Relaxed surfaces of Ge3Hf2ZrSb2Te (P4/nmm)

Miller indices refer to the conventional cell with roughly a = 3.8 Å, c = 25.7 Å. A slab's termination, or an adsorbate's site, needn't be the most stable one. Unless it was free, the lattice is the bulk crystal's, which may come from another functional.

A (001) slab (6 Ge, 4 Hf, 4 Sb, 2 Te and 2 Zr atoms), relaxed in r2SCAN+rVV10 with the first 10 atoms held:
18
Lattice="3.8176 0 0 0 3.8176 0 0 0 38.6797" pbc="T T F"
Zr 0.954 0.954 12.975
Te 2.863 2.863 14.164
Sb 0.954 0.954 16.205
Hf 2.863 2.863 17.283
Ge 2.863 0.954 19.432
Ge 0.954 2.863 19.432
Hf 0.954 0.954 21.551
Sb 2.863 2.863 22.733
Sb 0.954 0.954 24.652
Hf 2.863 2.863 25.834
Te 0.954 0.954 7.401
Zr 2.863 2.863 8.7
Ge 2.863 0.954 10.837
Ge 0.954 2.863 10.837
Ge 2.863 0.954 27.938
Ge 0.954 2.863 27.938
Hf 0.954 0.954 30.104
Sb 2.863 2.863 31.155

A (103) slab (18 Ge, 12 Hf, 12 Sb, 6 Te and 6 Zr atoms), relaxed in r2SCAN+rVV10:
54
Lattice="3.8176 0 0 0 28.1556 0 0 0 24.6024" pbc="T T F"
Sb 0.954 6.77 7.416
Te 0.954 16.116 7.423
Sb 0.954 25.47 7.626
Ge 0.954 2.685 7.869
Ge 0.954 12.129 7.949
Ge 0.954 21.337 7.968
Hf 2.863 4.786 8.756
Zr 2.863 14.287 8.785
Hf 0.954 0.101 8.867
Zr 0.954 9.512 8.874
Hf 2.863 23.435 8.872
Hf 0.954 18.763 8.998
Ge 2.863 2.058 9.523
Ge 2.863 11.505 9.595
Ge 2.863 20.763 9.652
Sb 2.863 26.315 9.943
Te 2.863 7.6 9.98
Sb 2.863 17 10.167
Sb 0.954 4.913 10.905
Sb 0.954 23.721 11.043
Te 0.954 14.413 11.06
Ge 0.954 1.193 11.42
Ge 0.954 10.596 11.476
Ge 0.954 19.968 11.537
Hf 2.863 3.151 12.247
Hf 0.954 26.62 12.249
Zr 0.954 7.838 12.267
Zr 2.863 12.553 12.336
Hf 0.954 17.24 12.355
Hf 2.863 21.927 12.353
Ge 2.863 0.423 13.065
Ge 2.863 9.795 13.127
Ge 2.863 19.198 13.183
Te 2.863 5.978 13.543
Sb 2.863 24.826 13.559
Sb 2.863 15.479 13.698
Sb 0.954 3.392 14.436
Te 0.954 12.791 14.622
Sb 0.954 22.232 14.66
Ge 0.954 8.887 15.008
Ge 0.954 27.783 14.951
Ge 0.954 18.334 15.08
Hf 2.863 1.628 15.605
Zr 2.863 10.879 15.728
Hf 2.863 20.29 15.735
Hf 0.954 25.112 15.73
Zr 0.954 6.105 15.817
Hf 0.954 15.605 15.846
Ge 2.863 27.21 16.634
Ge 2.863 8.262 16.654
Ge 2.863 17.706 16.734
Sb 2.863 23.077 16.977
Te 2.863 4.276 17.18
Sb 2.863 13.622 17.186

A (111) slab (24 Ge, 16 Hf, 16 Sb, 8 Te and 8 Zr atoms), relaxed in r2SCAN+rVV10:
72
Lattice="5.3989 0 0 2.6994 25.8623 0 0 0 25.2913" pbc="T T F"
Te 2.699 15.561 7.45
Sb 5.399 17.878 7.601
Zr 5.399 14.652 7.857
Ge 1.357 3.495 8.025
Ge 4.042 3.495 8.025
Hf 2.699 18.551 8.233
Sb 2.699 23.95 8.17
Hf 5.399 23.037 8.566
Sb 2.699 0.369 8.673
Sb 5.399 6.157 8.661
Ge 1.346 12.359 8.714
Ge 4.053 12.359 8.714
Hf 5.399 1.309 8.977
Hf 2.699 5.559 9.333
Te 2.699 8.834 9.256
Ge 4.064 20.714 9.399
Ge 6.734 20.714 9.399
Zr 5.399 10.076 9.693
Zr 2.699 14.333 10.337
Te 5.399 15.473 10.493
Ge 1.365 3.307 10.57
Ge 4.034 3.307 10.57
Sb 2.699 17.373 10.7
Hf 5.399 18.472 10.681
Hf 2.699 22.777 10.981
Sb 5.399 23.917 11.154
Ge 1.32 12.01 11.295
Ge 4.079 12.01 11.295
Sb 2.699 25.807 11.508
Hf 2.699 1.079 11.588
Hf 5.399 5.373 11.843
Sb 2.699 6.473 11.986
Te 5.399 8.461 12.053
Ge 4.039 20.525 12.053
Ge 6.759 20.525 12.053
Zr 2.699 9.64 12.242
Zr 5.399 13.968 13.049
Ge 1.34 3.083 13.238
Ge 4.059 3.083 13.238
Te 2.699 15.147 13.238
Sb 5.399 17.135 13.305
Hf 2.699 18.235 13.449
Hf 5.399 22.529 13.703
Sb 2.699 23.663 13.783
Ge 1.38 11.598 13.997
Ge 4.019 11.598 13.997
Sb 5.399 25.554 14.137
Hf 5.399 0.831 14.31
Hf 2.699 5.136 14.611
Sb 5.399 6.235 14.592
Ge 4.064 20.302 14.722
Ge 6.734 20.302 14.722
Te 2.699 8.135 14.798
Zr 5.399 9.275 14.954
Zr 2.699 13.533 15.599
Ge 1.365 2.894 15.892
Ge 4.034 2.894 15.892
Te 5.399 14.774 16.035
Hf 5.399 18.05 15.958
Hf 2.699 22.299 16.314
Ge 1.354 11.249 16.578
Ge 4.045 11.249 16.578
Sb 2.699 17.451 16.63
Sb 5.399 23.239 16.618
Hf 2.699 0.571 16.725
Hf 5.399 5.057 17.058
Sb 2.699 25.52 17.122
Ge 4.057 20.113 17.266
Ge 6.741 20.113 17.266
Zr 2.699 8.956 17.434
Sb 2.699 5.73 17.69
Te 5.399 8.048 17.841

A (116) slab (30 Ge, 20 Hf, 20 Sb, 10 Te and 10 Zr atoms), relaxed in r2SCAN+rVV10:
90
Lattice="5.3989 0 0 0 30.3958 0 0 0 25.4036" pbc="T T F"
Sb 0 16.885 7.293
Te 0 5.736 7.465
Sb 0 26.117 7.522
Sb 0 2.161 7.925
Sb 0 23.16 7.957
Ge 1.369 9.339 8.148
Ge 4.03 9.339 8.148
Zr 2.699 6.879 8.208
Zr 2.699 11.804 8.23
Hf 2.699 17.151 8.226
Ge 1.377 19.621 8.18
Ge 4.022 19.621 8.18
Te 0 12.887 8.262
Hf 2.699 22.15 8.29
Ge 1.346 29.571 8.254
Ge 4.053 29.571 8.254
Hf 2.699 1.608 8.445
Hf 2.699 27.095 8.354
Sb 2.699 14.64 9.49
Te 2.699 4.377 9.685
Sb 2.699 24.677 9.814
Hf 0 15.691 10.196
Zr 0 5.454 10.403
Ge 1.365 8.006 10.414
Ge 4.034 8.006 10.414
Zr 0 10.556 10.39
Ge 1.36 18.215 10.421
Ge 4.039 18.215 10.421
Hf 0 20.704 10.444
Hf 0 25.731 10.451
Hf 0 0.321 10.609
Ge 1.362 28.233 10.566
Ge 4.037 28.233 10.566
Te 2.699 11.551 11.008
Sb 2.699 21.623 11.025
Sb 2.699 1.244 11.161
Sb 0 13.292 11.903
Te 0 3.016 12.05
Sb 0 23.259 12.081
Hf 2.699 14.232 12.469
Ge 1.334 16.732 12.606
Ge 4.065 16.732 12.606
Zr 2.699 4.029 12.682
Ge 1.331 6.567 12.702
Ge 4.068 6.567 12.702
Zr 2.699 9.106 12.721
Hf 2.699 19.258 12.713
Hf 2.699 24.272 12.691
Ge 1.334 26.799 12.797
Ge 4.065 26.799 12.797
Hf 2.699 29.298 12.934
Sb 0 20.271 13.322
Te 0 10.119 13.354
Sb 0 30.239 13.501
Sb 2.699 11.89 14.242
Te 2.699 1.584 14.396
Sb 2.699 21.908 14.378
Hf 0 12.813 14.794
Ge 1.362 15.297 14.837
Ge 4.037 15.297 14.837
Zr 0 2.579 15.014
Ge 1.365 5.129 14.989
Ge 4.034 5.129 14.989
Zr 0 7.681 15
Hf 0 17.799 14.952
Hf 0 22.826 14.96
Ge 1.36 25.315 14.982
Ge 4.039 25.315 14.982
Hf 0 27.839 15.207
Sb 2.699 18.854 15.59
Te 2.699 8.758 15.718
Sb 2.699 28.891 15.914
Hf 2.699 11.527 16.958
Hf 2.699 16.435 17.049
Te 0 0.248 17.142
Ge 1.346 13.96 17.15
Ge 4.053 13.96 17.15
Hf 2.699 21.381 17.113
Zr 2.699 1.331 17.174
Zr 2.699 6.256 17.195
Ge 1.377 23.909 17.224
Ge 4.022 23.909 17.224
Hf 2.699 26.379 17.178
Ge 1.369 3.796 17.256
Ge 4.03 3.796 17.256
Sb 0 20.37 17.447
Sb 0 10.974 17.479
Te 0 7.399 17.938
Sb 0 17.413 17.881
Sb 0 26.645 18.11

A (113) slab (24 Ge, 16 Hf, 16 Sb, 8 Te and 8 Zr atoms), relaxed in r2SCAN+rVV10:
72
Lattice="5.3989 0 0 2.6994 26.9658 0 0 0 24.0244" pbc="T T F"
Sb 2.699 4.942 7.097
Sb 2.699 23.128 7.157
Te 5.399 14.871 7.582
Zr 2.699 13.841 7.744
Hf 5.399 22.804 7.706
Hf 5.399 4.815 7.793
Te 5.399 7.861 8.132
Sb 2.699 17.141 8.132
Ge 4.049 20.332 8.135
Ge 6.749 20.332 8.135
Ge 1.351 2.335 8.245
Ge 4.048 2.335 8.245
Ge 1.358 11.447 8.213
Ge 4.041 11.447 8.213
Sb 5.399 25.828 8.327
Zr 2.699 9.029 8.821
Hf 5.399 17.899 8.843
Hf 2.699 26.926 8.918
Hf 2.699 4.035 10.14
Hf 2.699 22.073 10.087
Zr 5.399 13.143 10.153
Sb 5.399 23.183 10.421
Sb 5.399 5.095 10.508
Te 2.699 14.267 10.463
Ge 1.377 10.678 10.714
Ge 4.022 10.678 10.714
Ge 4.075 19.675 10.684
Ge 6.723 19.675 10.684
Ge 1.322 1.625 10.794
Ge 4.077 1.625 10.794
Te 2.699 7.034 10.889
Sb 5.399 16.128 11.019
Sb 2.699 24.983 11.025
Hf 2.699 17.233 11.192
Zr 5.399 8.164 11.273
Hf 5.399 26.157 11.326
Hf 5.399 21.289 12.699
Hf 5.399 3.248 12.832
Zr 2.699 12.317 12.751
Sb 2.699 4.352 13.005
Sb 2.699 22.463 13
Te 5.399 13.446 13.135
Ge 4.021 18.855 13.231
Ge 6.776 18.855 13.231
Ge 1.375 0.805 13.341
Ge 4.024 0.805 13.341
Ge 1.322 9.803 13.31
Ge 4.077 9.803 13.31
Sb 2.699 15.385 13.516
Te 5.399 6.213 13.562
Sb 5.399 24.263 13.604
Zr 2.699 7.337 13.871
Hf 5.399 16.445 13.884
Hf 2.699 25.373 13.937
Hf 2.699 20.52 15.107
Hf 2.699 2.582 15.182
Zr 5.399 11.451 15.204
Sb 5.399 21.619 15.697
Ge 1.342 9.033 15.811
Ge 4.057 9.033 15.811
Ge 4.05 18.145 15.78
Ge 6.748 18.145 15.78
Ge 1.349 0.148 15.89
Ge 4.05 0.148 15.89
Sb 5.399 3.339 15.892
Te 2.699 12.619 15.892
Hf 2.699 15.665 16.232
Zr 5.399 6.639 16.28
Hf 5.399 24.642 16.318
Te 2.699 5.609 16.442
Sb 5.399 15.538 16.928
Sb 2.699 24.318 16.868

A (114) slab (30 Ge, 20 Hf, 20 Sb, 10 Te and 10 Zr atoms), relaxed in r2SCAN+rVV10:
90
Lattice="5.3989 0 0 0 27.8956 0 0 0 27.4611" pbc="T T F"
Sb 2.699 4.38 7.243
Hf 0 4.158 7.853
Sb 2.699 26.043 7.889
Ge 1.358 1.673 8.043
Ge 4.041 1.673 8.043
Zr 2.699 13.071 8.444
Te 0 14.212 8.372
Te 0 7.163 8.453
Hf 0 27.149 8.542
Ge 1.365 10.69 8.727
Ge 4.034 10.69 8.727
Sb 2.699 23.199 8.798
Zr 2.699 8.245 9.209
Sb 2.699 16.924 9.163
Hf 0 22.274 9.303
Ge 1.318 19.764 9.598
Ge 4.081 19.764 9.598
Hf 0 17.281 10.026
Hf 2.699 3.207 10.141
Sb 0 25.022 10.401
Ge 1.338 0.755 10.546
Ge 4.061 0.755 10.546
Sb 0 4.25 10.575
Zr 0 12.265 10.772
Hf 2.699 26.167 10.842
Te 2.699 6.116 11.148
Ge 1.361 9.756 11.198
Ge 4.038 9.756 11.198
Te 2.699 13.415 11.184
Zr 0 7.218 11.628
Hf 2.699 21.233 11.659
Sb 0 15.203 11.898
Ge 1.331 18.783 12.037
Ge 4.068 18.783 12.037
Sb 0 22.255 12.087
Hf 2.699 16.303 12.308
Hf 0 2.217 12.653
Sb 2.699 24.023 12.886
Sb 2.699 3.226 13.034
Ge 1.363 27.611 12.975
Ge 4.036 27.611 12.975
Zr 2.699 11.236 13.298
Hf 0 25.13 13.318
Ge 1.339 8.723 13.731
Ge 4.06 8.723 13.731
Te 0 12.332 13.699
Te 0 5.114 13.762
Hf 0 20.212 14.143
Zr 2.699 6.211 14.163
Sb 2.699 14.221 14.427
Ge 1.363 17.731 14.486
Ge 4.036 17.731 14.486
Sb 2.699 21.319 14.576
Hf 0 15.23 14.808
Hf 2.699 1.144 15.153
Sb 0 23.088 15.374
Ge 1.331 26.559 15.424
Ge 4.068 26.559 15.424
Sb 0 2.244 15.563
Zr 0 10.228 15.833
Hf 2.699 24.11 15.802
Te 2.699 4.032 16.277
Ge 1.361 7.691 16.263
Ge 4.038 7.691 16.263
Te 2.699 11.331 16.313
Hf 2.699 19.176 16.619
Zr 0 5.181 16.689
Sb 0 13.197 16.886
Ge 1.338 16.692 16.915
Ge 4.061 16.692 16.915
Sb 0 20.32 17.06
Hf 2.699 14.239 17.32
Hf 0 0.165 17.435
Ge 1.318 25.579 17.863
Ge 4.081 25.579 17.863
Hf 0 23.068 18.159
Sb 2.699 0.522 18.298
Zr 2.699 9.201 18.252
Ge 1.365 6.757 18.734
Ge 4.034 6.757 18.734
Sb 2.699 22.144 18.663
Hf 0 18.193 18.919
Zr 2.699 4.375 19.017
Te 0 10.283 19.009
Te 0 3.234 19.089
Ge 1.358 15.774 19.418
Ge 4.041 15.774 19.418
Hf 0 13.289 19.608
Sb 2.699 19.299 19.572
Sb 2.699 13.066 20.218

A (115) slab (30 Ge, 20 Hf, 20 Sb, 10 Te and 10 Zr atoms), relaxed in r2SCAN+rVV10:
90
Lattice="5.3989 0 0 2.6994 29.0473 0 0 0 26.7388" pbc="T T F"
Sb 5.399 14.882 7.236
Sb 5.399 21.141 7.801
Ge 4.015 17.707 7.863
Ge 6.782 17.707 7.863
Hf 2.699 20.219 7.853
Hf 2.699 15.261 8.122
Te 5.399 3.94 8.195
Zr 2.699 10.017 8.546
Te 5.399 11.104 8.509
Ge 1.365 7.562 8.638
Ge 4.034 7.562 8.638
Sb 5.399 0.413 8.915
Zr 2.699 5.115 8.863
Sb 2.699 23.205 8.972
Ge 4.059 26.471 9.435
Ge 6.739 26.471 9.435
Hf 5.399 28.929 9.458
Sb 2.699 12.898 9.629
Hf 5.399 23.97 9.684
Hf 5.399 19.034 9.987
Hf 5.399 13.985 10.227
Ge 4.039 16.524 10.227
Ge 6.759 16.524 10.227
Te 2.699 2.724 10.51
Sb 2.699 20.046 10.602
Zr 5.399 8.924 10.794
Ge 1.364 6.389 10.989
Ge 4.034 6.389 10.989
Zr 5.399 3.845 11.148
Te 2.699 9.956 11.34
Sb 5.399 21.717 11.433
Hf 2.699 27.786 11.701
Ge 4.07 25.308 11.837
Ge 6.728 25.308 11.837
Hf 2.699 22.818 11.952
Sb 5.399 11.755 12.127
Sb 5.399 28.754 12.19
Hf 2.699 17.753 12.42
Ge 4.065 15.221 12.532
Ge 6.733 15.221 12.532
Hf 2.699 12.73 12.624
Sb 5.399 18.742 12.898
Te 5.399 1.531 12.96
Zr 2.699 7.645 13.217
Ge 1.331 5.116 13.369
Ge 4.068 5.116 13.369
Zr 2.699 2.587 13.522
Te 5.399 8.701 13.779
Sb 2.699 20.538 13.841
Hf 5.399 26.549 14.115
Ge 4.033 24.059 14.207
Ge 6.764 24.059 14.207
Hf 5.399 21.526 14.319
Sb 2.699 10.526 14.549
Sb 2.699 27.525 14.612
Hf 5.399 16.462 14.787
Ge 1.371 13.972 14.902
Ge 4.028 13.972 14.902
Hf 5.399 11.493 15.038
Sb 2.699 17.562 15.305
Te 2.699 0.276 15.399
Zr 5.399 6.387 15.591
Ge 1.364 3.844 15.75
Ge 4.034 3.844 15.75
Zr 5.399 1.308 15.944
Sb 5.399 19.234 16.137
Te 2.699 7.508 16.229
Ge 4.06 22.756 16.512
Ge 6.738 22.756 16.512
Hf 2.699 25.295 16.512
Hf 2.699 20.246 16.752
Hf 2.699 15.31 17.055
Sb 5.399 26.382 17.11
Hf 2.699 10.35 17.28
Ge 1.359 12.809 17.304
Ge 4.04 12.809 17.304
Sb 5.399 9.819 17.824
Sb 5.399 16.074 17.767
Zr 2.699 5.117 17.876
Ge 1.365 2.67 18.101
Ge 4.034 2.67 18.101
Zr 2.699 0.215 18.193
Te 2.699 28.176 18.229
Te 5.399 6.293 18.544
Hf 5.399 24.019 18.617
Sb 2.699 18.139 18.938
Hf 5.399 19.061 18.886
Ge 4.083 21.572 18.876
Ge 6.715 21.572 18.876
Sb 2.699 24.398 19.503

A (114) slab (30 Ge, 20 Hf, 20 Sb, 10 Te and 10 Zr atoms), relaxed in r2SCAN+rVV10:
90
Lattice="5.3989 0 0 0 27.8956 0 0 0 27.5353" pbc="T T F"
Te 5.288 7.714 7.34
Ge 4.091 10.701 7.761
Sb 2.721 16.918 8.035
Zr 2.576 8.433 8.144
Sb 2.722 23.223 8.105
Hf 0.021 22.289 8.211
Ge 1.332 19.786 8.432
Ge 4.1 19.788 8.424
Sb 5.373 3.482 8.54
Hf 0.02 17.368 8.884
Hf 2.675 3.142 9.107
Sb 5.386 25.345 9.099
Ge 1.334 0.683 9.29
Ge 4.038 0.688 9.293
Te 2.729 13.22 9.596
Zr 0.042 12.18 9.707
Hf 2.688 26.118 9.747
Te 2.65 6.086 9.848
Ge 1.339 9.785 10.105
Ge 3.996 9.766 10.128
Zr 5.345 7.281 10.417
Hf 2.71 21.278 10.438
Sb 0.036 15.135 10.567
Ge 1.359 18.799 10.881
Ge 4.074 18.803 10.875
Sb 0.009 22.324 10.967
Hf 2.727 16.279 11.094
Hf 5.382 2.19 11.452
Sb 2.694 24.049 11.688
Sb 2.684 3.205 11.845
Ge 1.364 27.649 11.794
Ge 4.008 27.647 11.798
Zr 2.709 11.26 12.145
Hf 5.392 25.183 12.101
Te 5.382 5.108 12.387
Ge 1.321 8.731 12.522
Ge 4.065 8.714 12.575
Te 0.014 12.33 12.557
Zr 2.691 6.21 12.908
Hf 0.009 20.2 12.963
Sb 2.718 14.198 13.16
Ge 1.383 17.693 13.283
Ge 4.048 17.694 13.285
Sb 2.708 21.223 13.363
Hf 0.018 15.221 13.576
Hf 2.682 1.181 13.959
Sb 5.39 23.074 14.172
Ge 1.316 26.604 14.252
Ge 4.05 26.604 14.251
Sb 5.38 2.204 14.375
Zr 0.008 10.192 14.627
Hf 2.69 24.097 14.572
Te 2.686 4.072 14.978
Ge 1.379 7.671 15.014
Ge 4.034 7.688 14.961
Te 2.716 11.294 15.148
Zr 5.389 5.142 15.391
Hf 2.706 19.114 15.434
Sb 0.016 13.197 15.691
Ge 1.336 16.649 15.741
Ge 4.09 16.651 15.738
Sb 0.006 20.248 15.847
Hf 2.717 14.212 16.083
Hf 5.372 0.123 16.441
Sb 2.69 21.973 16.568
Ge 1.341 25.498 16.654
Ge 4.024 25.495 16.66
Sb 2.663 1.267 16.969
Zr 2.753 9.121 17.119
Hf 5.388 23.02 17.097
Ge 1.361 6.617 17.431
Ge 4.102 6.636 17.407
Te 0.05 10.316 17.687
Zr 2.657 4.222 17.828
Hf 0.011 18.18 17.788
Te 5.369 3.182 17.94
Ge 1.366 15.719 18.246
Ge 4.06 15.714 18.243
Hf 0.024 13.26 18.428
Sb 2.713 18.952 18.436
Hf 2.68 26.929 18.651
Sb 2.725 12.92 18.995
Ge 1.367 24.512 19.103
Ge 3.998 24.509 19.111
Hf 2.679 22.008 19.324
Zr 0.123 7.969 19.392
Sb 5.376 21.074 19.431
Sb 5.378 27.379 19.5
Ge 4.008 5.701 19.774
Te 2.81 8.688 20.196
